Relaxed structures from a DFT study of 4H-SiC (P63mc) with Te on 0.781% of the Si sites (3.8×10²⁰ cm⁻³); periodic array of neutral dopants, site beside 4 C (hexagonal), at the undoped r2SCAN lattice

They can include metastable forms, forms that only their symmetry keeps from distorting, and reference structures, such as a clean host or a free molecule. Many lattices were held, and may come from another functional.

A doped cell (128 C, 127 Si and 1 Te atoms), relaxed in r2SCAN on the undoped crystal's lattice:
256
Lattice="12.3113 0 0 -6.1556 10.6619 0 0 0 20.1545" pbc="T T T"
Si -1.514 2.666 0.014
Si 7.709 2.657 0.003
Si -3.067 5.315 -0.001
Si -0.001 5.339 -0.001
Si 3.081 5.329 0.003
Si 1.531 7.993 -0.001
Si 3.09 10.64 0.014
Si 0.019 10.66 -0.001
Te -5.867 10.495 0.13
C 3.071 0.02 1.894
C 6.15 0.002 1.888
C -1.546 2.68 1.902
C 1.528 2.668 1.89
C 4.614 2.67 1.888
C 7.694 2.666 1.892
C -0.006 5.337 1.89
C 3.072 5.334 1.892
C 6.15 5.331 1.888
C 9.229 5.335 1.888
C -1.553 8.004 1.886
C 1.531 7.999 1.89
C 4.609 8.004 1.89
C 7.674 7.992 1.894
C 3.062 10.661 1.902
C 12.218 0.054 2.192
Si 3.075 1.787 2.529
Si 6.151 1.78 2.521
Si 9.23 1.779 2.532
Si 4.613 4.445 2.519
Si 7.69 4.445 2.521
Si -1.548 4.456 2.526
Si 1.534 4.452 2.527
Si -3.092 7.111 2.522
Si -0.011 7.114 2.521
Si 3.067 7.107 2.527
Si 6.145 7.105 2.529
Si -4.617 9.773 2.538
Si -1.548 9.784 2.522
Si 1.522 9.775 2.526
Si -0.026 1.838 2.601
Si 4.551 9.765 2.601
C 3.069 1.784 4.424
C 6.151 1.78 4.416
C 9.232 1.778 4.427
C 1.534 4.449 4.421
C 4.612 4.445 4.416
C 7.69 4.445 4.416
C -1.547 4.45 4.421
C -3.086 7.113 4.417
C -0.008 7.113 4.416
C 3.07 7.108 4.421
C 6.145 7.112 4.424
C -4.616 9.773 4.44
C -1.547 9.778 4.417
C 1.528 9.776 4.421
C -0.002 1.811 4.474
C 4.586 9.757 4.474
Si 3.071 0.004 5.05
Si 6.147 0.003 5.042
Si 12.303 0.005 5.049
Si 4.612 2.669 5.042
Si 7.69 2.668 5.043
Si -0.006 5.337 5.043
Si 3.074 5.333 5.043
Si 6.151 5.333 5.042
Si 9.226 5.337 5.042
Si -1.547 8.001 5.04
Si 1.531 7.999 5.043
Si 7.688 8 5.05
Si 9.216 0.001 5.065
Si 1.541 2.681 5.067
Si 10.763 2.68 5.065
Si 4.605 7.987 5.067
C 3.076 0.004 6.936
C 6.151 0.003 6.93
C 9.224 0.004 6.945
C 12.306 0.003 6.938
C 1.542 2.672 6.947
C 4.615 2.668 6.93
C 7.691 2.668 6.931
C 10.764 2.672 6.945
C -0.003 5.334 6.93
C 3.076 5.332 6.931
C 6.153 5.331 6.93
C 9.229 5.333 6.93
C -1.543 7.999 6.928
C 1.535 7.998 6.93
C 4.612 7.991 6.947
C 7.69 7.996 6.936
Si 1.536 0.891 7.565
Si 4.614 0.891 7.562
Si 7.688 0.892 7.566
Si 10.767 0.891 7.567
Si -0.003 3.558 7.566
Si 3.079 3.557 7.567
Si 6.153 3.555 7.561
Si 9.227 3.558 7.566
Si -1.543 6.222 7.559
Si 1.537 6.221 7.56
Si 4.615 6.217 7.567
Si 7.691 6.22 7.562
Si -3.081 8.887 7.561
Si -0.004 8.887 7.559
Si 3.073 8.885 7.566
Si 6.152 8.886 7.565
C 1.538 0.889 9.457
C 4.616 0.89 9.455
C 7.692 0.891 9.458
C 10.77 0.89 9.459
C -0.001 3.556 9.457
C 3.08 3.555 9.457
C 6.155 3.554 9.454
C 9.23 3.555 9.458
C -1.541 6.22 9.452
C 1.538 6.22 9.453
C 4.617 6.217 9.457
C 7.693 6.219 9.455
C -3.079 8.885 9.454
C -0.002 8.886 9.452
C 3.076 8.885 9.457
C 6.155 8.885 9.457
Si 0 0 10.077
Si 3.078 0 10.076
Si 6.155 0.001 10.078
Si 9.232 0.001 10.078
Si -1.541 2.667 10.078
Si 1.539 2.666 10.077
Si 4.618 2.666 10.078
Si 7.693 2.666 10.08
Si -3.079 5.331 10.078
Si -0.002 5.333 10.075
Si 3.078 5.331 10.076
Si 6.156 5.33 10.078
Si -4.617 7.996 10.076
Si -1.54 7.997 10.074
Si 1.536 7.997 10.075
Si 4.616 7.996 10.077
C 3.081 -0.001 11.963
C 6.158 0 11.964
C 9.234 0 11.965
C -1.538 2.665 11.965
C 1.54 2.666 11.963
C 4.62 2.665 11.964
C 7.696 2.665 11.968
C -3.076 5.329 11.964
C -0.001 5.332 11.961
C 3.08 5.33 11.959
C 6.157 5.328 11.964
C -4.615 7.994 11.963
C -1.537 7.996 11.961
C 1.537 7.997 11.961
C 4.617 7.995 11.963
C -6.154 10.661 11.963
Si 0.001 1.775 12.591
Si 3.081 1.777 12.59
Si 6.158 1.776 12.597
Si 9.235 1.776 12.597
Si -1.537 4.441 12.594
Si 1.539 4.446 12.586
Si 4.618 4.442 12.594
Si 7.696 4.441 12.597
Si -3.074 7.105 12.59
Si 0.001 7.108 12.592
Si 3.075 7.106 12.586
Si 6.157 7.105 12.59
Si -4.614 9.772 12.59
Si -1.534 9.771 12.59
Si 1.541 9.772 12.594
Si 4.619 9.773 12.591
C 0.004 1.773 14.484
C 3.083 1.778 14.481
C 6.16 1.776 14.491
C 9.238 1.775 14.491
C -1.534 4.438 14.489
C 4.619 4.441 14.488
C 7.698 4.44 14.491
C 1.54 4.45 14.472
C -3.069 7.101 14.481
C 0.002 7.107 14.485
C 3.072 7.103 14.472
C 6.157 7.103 14.481
C -4.609 9.769 14.482
C -1.528 9.77 14.481
C 1.545 9.772 14.489
C 4.622 9.772 14.484
Si -1.533 2.661 15.112
Si 1.542 2.678 15.085
Si 4.62 2.664 15.112
Si 7.699 2.663 15.116
Si -3.072 5.325 15.112
Si 0.003 5.331 15.108
Si 3.078 5.331 15.105
Si 6.158 5.329 15.112
Si -4.607 7.987 15.095
Si -1.534 7.994 15.108
Si 1.54 7.993 15.108
Si 4.607 7.987 15.085
Si -6.147 10.657 15.105
Si -3.064 10.658 15.095
Si 0.007 10.66 15.112
Si 3.085 10.659 15.112
C -1.528 2.655 17.003
C 1.543 2.691 16.956
C 4.622 2.665 17.002
C 7.703 2.66 17.005
C -3.069 5.321 17.001
C 0.003 5.332 16.998
C 3.078 5.331 16.993
C 6.159 5.327 17.002
C -4.6 7.978 16.974
C -1.534 7.993 16.995
C 1.54 7.993 16.998
C 4.597 7.98 16.956
C -6.131 10.648 17.006
C -3.054 10.657 16.974
C 0.013 10.659 17.001
C 3.092 10.658 17.003
Si 1.584 0.923 17.554
Si 4.632 0.887 17.632
Si 7.709 0.883 17.635
Si 10.794 0.876 17.627
Si 6.163 3.549 17.636
Si 9.245 3.544 17.635
Si 0.008 3.556 17.622
Si 3.083 3.558 17.626
Si -1.536 6.218 17.63
Si 1.542 6.218 17.631
Si 4.616 6.213 17.626
Si 7.703 6.207 17.632
Si 6.148 8.828 17.554
Si -3.074 8.883 17.614
Si 0.003 8.882 17.63
Si 3.08 8.877 17.622
C 1.74 1.071 19.387
C 6.098 8.62 19.387
C 4.656 0.888 19.526
C 7.723 0.879 19.533
C 10.789 0.879 19.535
C 6.171 3.545 19.53
C 9.255 3.534 19.533
C 0.011 3.563 19.523
C 3.105 3.581 19.526
C -1.538 6.221 19.527
C 1.541 6.218 19.529
C 4.607 6.182 19.526
C 7.714 6.186 19.526
C -3.082 8.887 19.507
C -0.001 8.884 19.527
C 3.076 8.871 19.523
Si 1.572 2.737 20.145
Si 4.571 7.932 20.145
Si -1.545 8 20.148
Si 3.113 0.003 20.152
Si 4.63 2.666 20.152
Si 6.162 5.319 20.152
Si 7.71 7.964 20.152

A doped cell (128 C, 127 Si and 1 Te atoms), relaxed in r2SCAN on the undoped crystal's lattice:
256
Lattice="12.3113 0 0 -6.1556 10.6619 0 0 0 20.1545" pbc="T T T"
Si -0.001 0 -0.001
Si 3.078 0 0.001
Si 6.156 0 0.001
Si 9.234 0 -0.001
Si -1.539 2.665 0
Si 1.539 2.665 0.001
Si 4.617 2.665 0.003
Si 7.695 2.665 0.001
Si -3.078 5.331 0.001
Si 0 5.331 0.001
Si 3.078 5.331 0.001
Si 6.155 5.331 0.001
Si -4.617 7.997 0
Si -1.539 7.996 0.001
Si 1.539 7.997 0
Si 4.617 7.997 -0.001
C 0 0 1.887
C 3.077 0 1.888
C 6.156 0 1.888
C 9.234 0 1.887
C -1.539 2.665 1.888
C 1.539 2.665 1.888
C 4.617 2.665 1.889
C 7.695 2.665 1.888
C -3.078 5.331 1.888
C 0 5.331 1.888
C 3.078 5.331 1.888
C 6.156 5.331 1.888
C -4.617 7.997 1.888
C -1.539 7.996 1.888
C 1.539 7.997 1.888
C 4.617 7.997 1.887
Si 0 1.776 2.52
Si 3.078 1.777 2.519
Si 6.156 1.777 2.519
Si 9.234 1.776 2.52
Si -1.539 4.443 2.519
Si 1.539 4.443 2.518
Si 4.617 4.443 2.519
Si 7.695 4.443 2.518
Si -3.078 7.108 2.519
Si 0 7.108 2.519
Si 3.078 7.108 2.52
Si 6.155 7.108 2.52
Si -4.617 9.773 2.52
Si -1.539 9.773 2.518
Si 1.54 9.773 2.52
Si 4.617 9.773 2.52
C 0 1.776 4.413
C 3.077 1.777 4.412
C 6.156 1.777 4.412
C 9.234 1.776 4.413
C -1.539 4.443 4.412
C 1.538 4.443 4.411
C 4.617 4.443 4.412
C 7.696 4.443 4.411
C -3.077 7.108 4.412
C 0 7.108 4.412
C 3.078 7.109 4.413
C 6.155 7.109 4.413
C -4.618 9.773 4.413
C -1.539 9.772 4.411
C 1.54 9.773 4.413
C 4.617 9.773 4.415
Si 0 0 5.041
Si 3.078 -0.001 5.035
Si 6.155 -0.001 5.035
Si 9.234 0 5.041
Si -1.539 2.666 5.036
Si 1.538 2.667 5.035
Si 4.617 2.665 5.035
Si 7.695 2.667 5.035
Si -3.078 5.331 5.037
Si 0 5.331 5.037
Si 3.077 5.331 5.035
Si 6.157 5.331 5.035
Si -4.616 7.996 5.036
Si -1.539 7.996 5.037
Si 1.538 7.996 5.036
Si 4.617 7.997 5.041
C 0.001 0 6.931
C 9.233 0 6.931
C -1.539 2.668 6.922
C 1.539 2.668 6.92
C 4.617 2.665 6.92
C 7.695 2.668 6.92
C -3.077 5.331 6.926
C 0 5.331 6.926
C 3.076 5.33 6.92
C 6.158 5.33 6.92
C -4.615 7.995 6.922
C -1.539 7.996 6.926
C 1.537 7.995 6.922
C 4.617 7.996 6.931
C -3.076 10.66 6.92
C -0.002 10.66 6.92
Si 1.546 0.892 7.551
Si 4.617 0.889 7.552
Si 7.688 0.892 7.551
Si 10.772 0.895 7.56
Si 0 3.554 7.556
Si 3.078 3.554 7.552
Si 6.155 3.554 7.552
Si 9.234 3.554 7.556
Si -1.539 6.219 7.558
Si 1.539 6.219 7.556
Si 4.617 6.212 7.551
Si 7.695 6.219 7.556
Si -3.078 8.885 7.556
Si 0 8.885 7.556
Si 3.073 8.882 7.56
Si 6.161 8.882 7.56
C 1.552 0.896 9.435
C 4.617 0.89 9.444
C 7.681 0.896 9.435
C 3.079 3.553 9.444
C 6.154 3.553 9.444
C 4.617 6.204 9.435
C 10.772 0.905 9.457
C 0.001 3.555 9.453
C 9.233 3.555 9.453
C -1.539 6.219 9.453
C 1.538 6.218 9.453
C 7.695 6.218 9.453
C -3.076 8.885 9.453
C -0.002 8.885 9.453
C 3.063 8.877 9.457
C 6.17 8.877 9.457
Si 0.01 0.006 10.059
Si 3.083 0.002 10.07
Si 6.15 0.002 10.07
Si 9.223 0.006 10.059
Si -1.539 2.672 10.078
Si 1.544 2.669 10.07
Si 4.617 2.665 10.071
Si 7.69 2.669 10.07
Si -3.079 5.33 10.076
Si 0.001 5.33 10.076
Si 3.077 5.325 10.07
Si 6.156 5.325 10.07
Si -4.611 7.993 10.078
Si -1.539 7.997 10.076
Si 1.533 7.993 10.078
Si 4.617 7.985 10.059
C 3.113 0.002 11.959
C 6.121 0.002 11.959
C 0.254 0.147 11.958
C 8.979 0.147 11.958
C 1.558 2.695 11.959
C 4.617 2.665 11.962
C 7.675 2.695 11.959
C 10.772 2.663 11.974
C -3.076 5.332 11.967
C -0.001 5.332 11.967
C 3.062 5.3 11.959
C 6.171 5.3 11.959
C 4.617 7.703 11.958
C -1.539 7.995 11.967
C 1.541 7.998 11.974
C 7.692 7.998 11.974
Te 4.617 9.773 12.231
Si 0.044 1.845 12.62
Si 3.082 1.779 12.593
Si 6.151 1.779 12.593
Si 9.19 1.845 12.62
Si -1.539 4.449 12.6
Si 1.539 4.443 12.593
Si 4.617 4.438 12.593
Si 7.695 4.443 12.593
Si 3.041 7.036 12.62
Si 6.193 7.036 12.62
Si -3.072 7.105 12.6
Si -0.005 7.105 12.6
Si -4.536 9.777 12.62
Si -1.539 9.773 12.593
Si 1.459 9.777 12.62
C 0.002 1.789 14.502
C 3.078 1.777 14.492
C 6.156 1.777 14.492
C 9.231 1.789 14.502
C -1.539 4.445 14.495
C 1.539 4.443 14.493
C 4.617 4.443 14.492
C 7.695 4.443 14.493
C -3.075 7.106 14.495
C -0.003 7.106 14.495
C 3.068 7.1 14.502
C 6.165 7.1 14.502
C -4.605 9.769 14.502
C -1.539 9.773 14.493
C 1.528 9.769 14.502
C 4.617 9.773 14.507
Si 0.009 0.005 15.109
Si 3.084 0.002 15.124
Si 6.15 0.002 15.124
Si 9.225 0.005 15.109
Si -1.539 2.673 15.125
Si 1.544 2.67 15.124
Si 4.617 2.665 15.116
Si 7.69 2.67 15.124
Si -3.078 5.331 15.119
Si 0 5.331 15.119
Si 3.077 5.325 15.124
Si 6.157 5.325 15.124
Si -4.61 7.993 15.125
Si -1.539 7.996 15.119
Si 1.532 7.993 15.125
Si 4.617 7.986 15.109
C 0.001 0 17
C 3.08 0.001 17.009
C 6.154 0.001 17.009
C 9.233 0 17
C -1.539 2.667 17.01
C 1.541 2.667 17.009
C 4.617 2.665 17.006
C 7.693 2.667 17.009
C -3.078 5.331 17.007
C 0 5.331 17.007
C 3.078 5.329 17.009
C 6.156 5.329 17.009
C -4.615 7.996 17.01
C -1.539 7.997 17.007
C 1.537 7.996 17.01
C 4.617 7.996 17
Si 1.539 0.889 17.637
Si 4.617 0.89 17.64
Si 7.694 0.889 17.637
Si 10.772 0.888 17.634
Si 0.001 3.555 17.639
Si 3.079 3.553 17.64
Si 6.154 3.553 17.64
Si 9.233 3.555 17.639
Si -1.539 6.219 17.638
Si 1.539 6.219 17.639
Si 4.617 6.219 17.637
Si 7.695 6.219 17.639
Si -3.077 8.885 17.639
Si -0.001 8.885 17.639
Si 3.078 8.885 17.634
Si 6.156 8.885 17.634
C 1.538 0.888 19.531
C 4.617 0.889 19.533
C 7.695 0.888 19.531
C 10.772 0.888 19.528
C 0 3.554 19.532
C 3.078 3.554 19.533
C 6.155 3.554 19.533
C 9.233 3.554 19.532
C -1.539 6.219 19.531
C 1.539 6.219 19.532
C 4.617 6.22 19.531
C 7.695 6.219 19.532
C -3.078 8.885 19.532
C 0 8.885 19.532
C 3.078 8.885 19.528
C 6.155 8.885 19.528
